Relaxed crystal structures

Ra2HgBi2 (Ibam), relaxed in r2SCAN+rVV10:
{"group": "Ibam", "cell": {"a": 7.574, "b": 14.925, "c": 7.453}, "sites": [["Ra", "8j", 0.2083, 0.3654, 0], ["Hg", "4a", 0, 0, 0.25], ["Bi", "8j", 0.2169, 0.1171, 0]]}

Ra2HgBi2 (Cmc21), relaxed in r2SCAN+rVV10:
{"group": "Cmc2_1", "cell": {"a": 5.103, "b": 18.924, "c": 8.706}, "sites": [["Ra", "4a", 0, 0.0272, 0], ["Ra", "4a", 0, 0.2086, 0.3305], ["Hg", "4a", 0, 0.4122, 0.1572], ["Bi", "4a", 0, 0.1667, 0.7315], ["Bi", "4a", 0, 0.4314, 0.7894]]}

Sr2ZnBi2 (Pmmn), relaxed in r2SCAN+rVV10:
{"group": "Pmmn", "origin": 2, "cell": {"a": 4.668, "b": 8.653, "c": 8.223}, "sites": [["Sr", "4e", 0.25, -0.0028, 0.2681], ["Zn", "2a", 0.25, 0.25, 0.9089], ["Bi", "2a", 0.25, 0.25, 0.5837], ["Bi", "2b", 0.25, 0.75, 0.9096]]}

Ra2HgBi2 (I4/mmm), relaxed in r2SCAN+rVV10:
{"group": "I4/mmm", "cell": {"a": 5.223, "c": 17.96}, "sites": [["Ra", "4e", 0, 0, 0.3497], ["Hg", "2a", 0, 0, 0], ["Bi", "4e", 0, 0, 0.1523]]}

Ra2CdBi2 (Ibam), relaxed in r2SCAN+rVV10:
{"group": "Ibam", "cell": {"a": 7.616, "b": 14.931, "c": 7.385}, "sites": [["Ra", "8j", 0.2007, 0.3627, 0], ["Cd", "4a", 0, 0, 0.25], ["Bi", "8j", 0.2142, 0.1151, 0]]}
